Relaxed structures from a DFT study of interstitial H near the interface of nitrided SiO2 on the polar faces of 4H-SiC

They can include metastable forms and reference structures, such as a clean host or a free molecule. Learned potentials proposed many of the starting structures, and made any amorphous part.

A periodic cell (C166H7N26O124Si244, charge -1), relaxed in HSE06:
567
Lattice="10.6704 11.089 0 -11.524 11.089 0 -0.4669 -0.38 26.8402" pbc="T T T"
C -3.533 11.789 0.567
C 7.564 11.79 0.558
C 3.288 7.296 0.719
C 0.201 7.951 0.716
C -9.49 13.154 0.726
C 1.604 13.153 0.737
C 2.859 18.381 0.71
C -0.223 19.033 0.695
C -0.967 2.939 0.822
C -4.762 6.518 0.773
C -1.394 14.029 0.825
C -5.185 17.606 0.767
C 1.214 5.063 0.887
N -2.722 8.788 0.918
N 8.374 8.786 0.911
N -5.69 9.566 0.897
N 5.406 9.567 0.896
N -0.553 10.971 0.927
N 10.546 10.97 0.919
C 0.788 16.148 0.887
N -1.849 5.826 1.037
N -8.645 10.249 0.964
N 2.45 10.25 0.972
N -6.516 12.466 0.951
N 4.58 12.467 0.951
N -4.428 14.697 0.998
N 6.669 14.698 0.997
N -7.329 15.375 0.999
N 3.769 15.374 1.001
N -2.276 16.912 1.033
Si -6.072 7.855 1.308
Si 5.028 7.855 1.308
Si -1.052 9.291 1.329
Si -3.993 10.007 1.282
Si 7.104 10.008 1.276
Si -1.794 12.223 1.333
Si 9.304 12.223 1.327
Si -1.477 20.376 1.315
Si 0.767 3.334 1.442
Si 2.946 5.519 1.448
Si -3.051 7.078 1.427
Si 1.991 8.553 1.361
Si -6.957 10.759 1.388
Si 4.139 10.759 1.388
Si -9.945 11.415 1.375
Si 1.151 11.414 1.383
Si -4.84 12.991 1.373
Si 6.256 12.992 1.37
Si -7.762 13.679 1.384
Si 3.334 13.679 1.388
Si 0.339 14.422 1.448
Si 2.519 16.606 1.447
Si -3.478 18.166 1.424
Si 1.565 19.639 1.351
Si -2.321 4.137 1.455
Si -0.161 6.252 1.494
Si -2.749 15.225 1.456
Si -5.681 15.867 1.457
Si 5.416 15.867 1.46
Si -0.588 17.338 1.486
C -6.105 7.773 3.217
C 4.994 7.774 3.217
C -0.973 9.241 3.234
C -3.969 10.03 3.205
C 7.13 10.03 3.2
C -1.841 12.223 3.233
C 9.257 12.222 3.227
C 1.564 19.586 3.244
C -1.398 20.327 3.223
C 0.747 3.334 3.306
C -2.266 4.088 3.317
C 2.882 5.565 3.312
C -0.121 6.288 3.34
C -3.12 7.058 3.297
C 1.991 8.499 3.251
C -6.955 10.733 3.269
C 4.142 10.734 3.27
C -9.945 11.469 3.262
C 1.151 11.469 3.269
C -4.813 12.944 3.26
C 6.285 12.945 3.257
C -7.81 13.68 3.275
C 3.287 13.68 3.278
C 0.32 14.423 3.311
C -2.693 15.177 3.319
C -5.667 15.918 3.319
C 5.429 15.917 3.321
C 2.456 16.653 3.312
C -0.547 17.377 3.334
C -3.546 18.146 3.295
Si 0.3 1.605 3.895
Si 2.454 3.829 3.925
Si -0.55 4.56 3.937
Si -3.541 5.329 3.938
Si 4.584 6.064 3.919
Si 1.591 6.787 3.925
Si -1.41 7.539 3.923
Si -4.4 8.299 3.877
Si 6.699 8.299 3.874
Si -7.389 9.005 3.879
Si 3.709 9.006 3.88
Si 0.721 9.74 3.892
Si -2.261 10.488 3.865
Si 8.838 10.486 3.857
Si -5.248 11.229 3.895
Si 5.85 11.23 3.892
Si -8.237 11.959 3.905
Si 2.86 11.959 3.908
Si -0.127 12.694 3.901
Si -3.117 13.441 3.906
Si 7.981 13.441 3.902
Si -6.097 14.178 3.912
Si 5.001 14.178 3.913
Si 2.027 14.918 3.928
Si -0.977 15.65 3.937
Si -3.967 16.418 3.936
Si 4.156 17.152 3.921
Si 1.163 17.876 3.922
Si -1.835 18.627 3.918
Si 0.295 20.828 3.884
C 0.3 1.605 5.782
C 2.448 3.833 5.803
C -0.548 4.567 5.81
C -3.54 5.325 5.813
C 4.581 6.063 5.801
C 1.588 6.79 5.808
C -1.411 7.537 5.803
C -4.403 8.282 5.781
C 6.695 8.282 5.777
C -7.387 9.002 5.782
C 3.711 9.003 5.782
C 0.726 9.736 5.784
C -2.262 10.479 5.766
C 8.836 10.478 5.759
C -5.248 11.226 5.792
C 5.85 11.226 5.788
C -8.234 11.96 5.793
C 2.863 11.962 5.797
C -0.127 12.696 5.788
C -3.112 13.439 5.794
C 7.985 13.439 5.79
C -6.091 14.181 5.796
C 5.006 14.182 5.797
C 2.021 14.923 5.807
C -0.975 15.657 5.812
C -3.966 16.413 5.812
C 4.153 17.152 5.804
C 1.161 17.879 5.807
C -1.836 18.625 5.8
C 0.3 20.823 5.778
Si 0.737 3.333 6.411
Si -2.264 4.083 6.411
Si 2.877 5.562 6.419
Si -0.128 6.303 6.416
Si -3.119 7.05 6.428
Si -6.103 7.783 6.426
Si 4.995 7.783 6.423
Si 2.008 8.512 6.43
Si -0.98 9.258 6.421
Si -3.968 9.997 6.416
Si 7.129 9.997 6.41
Si -6.956 10.727 6.418
Si 4.142 10.728 6.417
Si -9.942 11.457 6.4
Si 1.154 11.459 6.406
Si -1.834 12.197 6.403
Si 9.263 12.197 6.396
Si -4.817 12.947 6.424
Si 6.281 12.948 6.421
Si -7.795 13.687 6.414
Si 3.301 13.688 6.418
Si 0.309 14.423 6.416
Si -2.69 15.172 6.413
Si -5.671 15.911 6.426
Si 5.426 15.912 6.429
Si 2.45 16.651 6.422
Si -0.555 17.392 6.416
Si -3.545 18.138 6.423
Si 1.581 19.601 6.427
Si -1.406 20.346 6.414
C -1.407 1.101 8.269
C 0.737 3.334 8.286
C -2.27 4.088 8.278
C -5.249 4.821 8.313
C 2.881 5.56 8.29
C -0.133 6.308 8.286
C -3.115 7.044 8.316
C -6.104 7.776 8.314
C 4.994 7.776 8.308
C -9.091 8.508 8.321
C 2.007 8.511 8.321
C -0.978 9.259 8.309
C -3.969 9.992 8.306
C 7.127 9.992 8.299
C -6.956 10.724 8.311
C 4.142 10.727 8.308
C -9.939 11.45 8.275
C 1.157 11.453 8.28
C -1.833 12.19 8.278
C -4.816 12.949 8.309
C 6.28 12.951 8.305
C -7.788 13.689 8.287
C 3.307 13.692 8.291
C 0.31 14.424 8.294
C -2.695 15.176 8.282
C -5.674 15.908 8.309
C 2.452 16.65 8.297
C -0.559 17.396 8.289
C -3.542 18.132 8.312
C -1.404 20.347 8.304
Si -1.005 2.836 8.86
Si -3.964 3.592 8.937
Si 1.166 5.095 8.884
Si -1.827 5.803 8.935
Si -4.822 6.545 8.949
Si -2.682 8.77 8.946
Si 5.42 9.493 8.944
Si -11.639 10.981 8.93
Si -0.542 10.98 8.941
Si -3.536 11.715 8.939
Si 7.559 11.716 8.93
Si -6.525 12.452 8.939
Si 4.572 12.455 8.937
Si -9.487 13.164 8.881
Si 1.61 13.165 8.889
Si -1.43 13.923 8.869
Si -4.392 14.679 8.937
Si -7.377 15.412 8.945
Si 0.738 16.183 8.891
Si -2.255 16.892 8.934
Si -5.252 17.633 8.944
Si -3.112 19.86 8.937
Si -7.807 7.277 8.959
Si 3.289 7.276 8.956
Si 0.293 8.02 8.955
Si -5.675 9.493 8.95
Si -8.666 10.232 8.953
Si 2.431 10.236 8.952
Si 3.719 15.415 8.951
Si -0.134 19.109 8.951
C -1.014 2.831 10.703
C 1.169 5.106 10.735
C -9.475 13.15 10.735
C 1.621 13.154 10.746
C -1.438 13.92 10.714
C 0.74 16.195 10.749
C -3.956 3.597 10.826
C -1.821 5.798 10.829
C -4.818 6.543 10.84
C -2.679 8.777 10.835
C -5.68 9.48 10.847
C 5.413 9.481 10.838
C -11.632 10.988 10.829
C -0.534 10.988 10.842
C -3.533 11.719 10.831
C 7.559 11.719 10.82
C -6.529 12.45 10.828
C 4.568 12.457 10.826
C -4.383 14.683 10.826
C -7.372 15.41 10.844
C -2.251 16.887 10.831
C -5.249 17.631 10.835
C -3.11 19.866 10.826
C -7.815 7.267 10.862
C 3.281 7.266 10.853
C 0.281 8.015 10.855
C -8.671 10.224 10.857
C 2.426 10.234 10.851
C 3.722 15.417 10.855
C -0.147 19.103 10.855
Si 0.734 3.334 11.126
Si 0.307 14.42 11.141
Si -1.391 1.14 11.422
Si -2.226 4.063 11.437
Si -3.1 7.044 11.441
Si 7.116 9.998 11.446
Si -1.812 12.227 11.441
Si -4.823 12.958 11.438
Si 6.274 12.963 11.435
Si -2.657 15.149 11.436
Si -3.535 18.134 11.431
Si -5.228 4.82 11.481
Si 2.847 5.531 11.481
Si -0.114 6.271 11.492
Si -6.107 7.748 11.496
Si 4.982 7.748 11.49
Si -9.111 8.492 11.483
Si 1.988 8.501 11.475
Si -0.975 9.274 11.487
Si -3.973 9.995 11.459
Si -6.955 10.722 11.458
Si 4.141 10.728 11.452
Si -9.932 11.479 11.492
Si 1.165 11.48 11.506
Si -7.819 13.686 11.455
Si 3.279 13.689 11.46
Si -5.659 15.907 11.475
Si 2.419 16.628 11.491
Si -0.547 17.363 11.487
Si -1.407 20.368 11.468
C 0.731 3.323 12.842
C 0.308 14.415 12.863
C -1.378 1.161 13.31
C -2.19 4.047 13.348
C -3.09 7.054 13.3
C 1.976 8.502 13.335
C -3.984 10.006 13.342
C 7.104 10.006 13.329
C -6.96 10.707 13.345
C 4.14 10.721 13.332
C -1.795 12.254 13.338
C -4.841 12.971 13.303
C 6.259 12.975 13.301
C -2.62 15.136 13.35
C -3.527 18.146 13.292
C -5.189 4.83 13.39
C 2.829 5.485 13.397
C -0.11 6.243 13.426
C -6.126 7.718 13.415
C 4.964 7.72 13.406
C -9.13 8.48 13.366
C -0.983 9.303 13.393
C -7.837 13.694 13.357
C 3.262 13.703 13.364
C -5.618 15.917 13.384
C 2.397 16.59 13.426
C -0.555 17.338 13.437
C -1.415 20.398 13.373
C -9.932 11.495 13.466
C 1.165 11.502 13.489
Si 0.349 1.824 13.85
Si -2.686 2.357 13.911
Si 2.199 3.723 13.872
Si -0.365 4.372 13.899
Si -3.425 5.329 13.93
Si -7.413 8.979 13.923
Si 3.68 8.994 13.918
Si 8.797 10.552 13.928
Si -5.268 11.247 13.94
Si 5.825 11.253 13.933
Si -0.066 12.924 13.888
Si -3.118 13.443 13.918
Si 1.785 14.823 13.878
Si -0.8 15.467 13.89
Si -3.862 16.418 13.914
Si -1.849 18.67 13.946
Si 4.54 5.956 14.045
Si -1.402 7.563 13.971
Si -4.388 8.257 13.97
Si 6.692 8.261 13.958
Si -2.288 10.544 13.96
Si -8.193 11.975 13.992
Si 2.908 11.976 13.994
Si -6.107 14.214 13.981
Si 4.997 14.217 13.987
Si -6.542 5.957 14.054
Si 1.598 6.753 14.059
Si -10.383 9.742 14.052
Si 0.722 9.731 14.085
Si 1.139 17.821 14.078
C 0.706 3.218 15.144
C 0.308 14.388 15.175
H -4.38 8.257 15.449
H 6.713 8.26 15.438
O -2.705 2.185 15.547
O -3.15 5.45 15.536
O -7.619 8.943 15.544
O 3.497 9.018 15.532
O -3.559 16.546 15.525
O -2.556 10.746 15.588
O 8.546 10.736 15.562
O -7.888 12.056 15.614
O 3.213 12.07 15.614
O -3.142 13.286 15.556
O 4.567 5.67 15.681
N -1.573 7.732 15.674
N -5.229 11.505 15.68
N 5.871 11.505 15.675
N -6.156 14.192 15.741
N 4.95 14.194 15.749
O 4.121 16.758 15.693
N -2.019 18.869 15.658
N 1.719 6.861 15.759
N 0.749 9.428 15.819
N 0.299 20.523 15.798
N 1.201 17.894 15.858
H 0.683 3.174 16.224
Si 7.492 11.844 16.172
Si -3.609 11.852 16.185
Si 2.156 8.431 16.267
Si -8.978 8.451 16.278
Si -6.475 12.557 16.28
Si 4.626 12.556 16.282
H 0.293 14.361 16.262
Si -2.047 6.255 16.435
Si -2.535 17.416 16.422
O -0.726 5.351 16.638
Si -0.505 8.608 16.717
Si -6.506 15.586 16.725
Si 4.591 15.584 16.736
O -1.164 16.542 16.695
Si -1.052 19.872 16.684
H 1.603 4.708 16.793
Si 0.826 5.91 17.128
Si 0.18 17.359 17.172
O 0.186 7.466 17.621
O -4.984 5.18 17.723
O -5.382 16.272 17.689
O -3.298 17.872 17.741
O -0.402 18.784 17.713
O -2.827 6.698 17.759
O -8.537 8.473 17.808
O 2.645 8.457 17.794
O -3.622 11.98 17.763
O 7.485 11.955 17.751
O 3.493 15.014 17.832
O -1.758 20.785 17.819
O -1.186 9.512 17.886
O -6.624 12.598 17.894
O 4.46 12.601 17.898
O -7.557 15.021 17.856
Si -4.192 6.344 18.516
Si -4.642 17.439 18.514
O 0.726 16.759 18.601
O -5.085 7.695 18.662
O 5.965 7.67 18.705
Si 3.542 13.663 18.739
O 0.323 0.632 18.796
O 1.138 5.606 18.783
O -0.187 11.708 18.839
Si -7.511 13.674 18.752
O 2.049 13.079 18.928
O -8.99 13.075 18.969
Si -1.065 10.387 19.218
Si -3.891 11.44 19.25
Si -1.498 21.571 19.202
Si 2.464 8.866 19.323
O 6.055 10.33 19.311
O -5.101 10.354 19.297
O 2.063 10.436 19.348
Si 7.203 11.476 19.255
Si -8.62 8.859 19.356
O -8.987 10.428 19.438
Si 1.269 11.824 19.546
Si -9.783 11.834 19.573
Si -5.545 8.837 19.711
Si 5.527 8.841 19.735
O -2.548 10.707 19.698
O 8.599 10.884 19.769
O -4.072 16.888 19.916
O -3.687 5.836 19.959
Si 0.639 6.441 20.05
O -7.134 8.726 19.957
O 3.942 8.804 19.98
Si 0.255 17.474 20.02
O 1.407 7.903 20.083
O 6.973 12.821 20.115
O -1.38 17.3 20.122
O 1.005 18.931 20.08
O -1.008 6.308 20.178
O -4.046 12.769 20.155
O -6.881 13.858 20.221
O 4.148 13.852 20.22
O -0.39 9.821 20.615
O -0.805 20.918 20.555
Si -2.716 16.595 20.744
O -2.188 3.899 20.822
Si -2.308 5.536 20.758
O -2.588 14.968 20.856
O -4.858 8.485 21.122
O 6.199 8.463 21.149
O -10.129 11.983 21.162
O 0.994 11.967 21.153
Si -3.192 2.721 21.305
Si -3.587 13.779 21.339
O 0.762 16.764 21.392
O 1.127 5.769 21.456
Si -6.389 13.703 21.744
Si 4.688 13.697 21.73
Si -10.9 10.703 21.819
Si 0.221 10.704 21.843
O -4.962 14.46 21.88
O 6.101 14.478 21.859
O 7.604 10.424 22.144
O -3.442 10.422 22.163
O -6.08 12.172 22.187
O 5.017 12.167 22.172
O -2.961 17.201 22.213
O -2.546 6.053 22.265
O -2.473 1.848 22.474
Si -4.454 9.214 22.484
Si 6.609 9.214 22.498
O -2.869 12.935 22.524
O -0.584 0.072 22.762
O -9.846 9.945 22.794
O 1.274 9.947 22.818
O -0.969 11.185 22.804
O -7.525 14.231 22.751
O 3.568 14.209 22.762
Si 1.274 5.825 23.034
Si -2.53 11.43 23.02
Si 8.53 11.436 22.982
Si 0.862 16.865 22.995
O -5.734 9.821 23.254
O 5.338 9.826 23.278
O -3.737 8.148 23.416
O 7.353 8.161 23.427
O 1.841 4.404 23.534
Si -3.375 6.593 23.509
O 2.334 6.95 23.497
O 1.405 15.449 23.516
Si -3.792 17.697 23.483
O 1.911 17.997 23.464
Si -6.223 11.321 23.552
Si 4.865 11.338 23.551
O -4.722 5.716 23.698
O -5.129 16.808 23.684
O -0.101 6.14 23.808
O -0.52 17.196 23.754
O -7.782 11.284 23.889
O 3.309 11.325 23.894
Si 3.184 3.687 24.024
Si 2.755 14.755 24.032
Si -9.069 10.368 24.156
Si 2.046 10.379 24.176
O -2.896 11.105 24.582
O 8.182 11.117 24.55
O -6.529 7.333 24.711
O 4.589 7.333 24.718
O 4.196 4.698 24.781
Si -5.825 5.877 24.848
Si 5.292 5.877 24.843
O -2.484 6.54 24.839
Si -8.126 7.526 24.805
Si 2.995 7.55 24.823
O -5.377 11.948 24.804
O 5.715 11.971 24.798
O 3.746 15.788 24.781
O -2.883 17.627 24.798
O -8.576 9.052 24.927
O 2.58 9.085 24.956
Si -0.996 6.061 25.141
O -10.009 11.246 25.125
O 1.093 11.24 25.148
O -8.879 13.646 25.056
O 2.215 13.644 25.078
Si -1.402 17.138 25.108
O -0.046 2.184 25.232
O -0.475 13.264 25.239
O -2.818 2.366 25.37
O -3.248 13.451 25.377
O -1.135 4.479 25.507
Si -3.915 11.949 25.531
Si 7.179 11.958 25.519
O -1.553 15.562 25.492
Si 1.433 1.675 25.685
Si 1.003 12.757 25.7
Si -1.361 2.918 25.847
Si -1.789 14.003 25.849
O 2.101 17.808 26.148
O -0.73 18.228 26.142
O -5.008 5.872 26.233
O 2.536 6.736 26.157
O -0.316 7.152 26.168
O -5.413 16.959 26.229
H 0.785 4.693 26.638
H 0.36 15.773 26.638
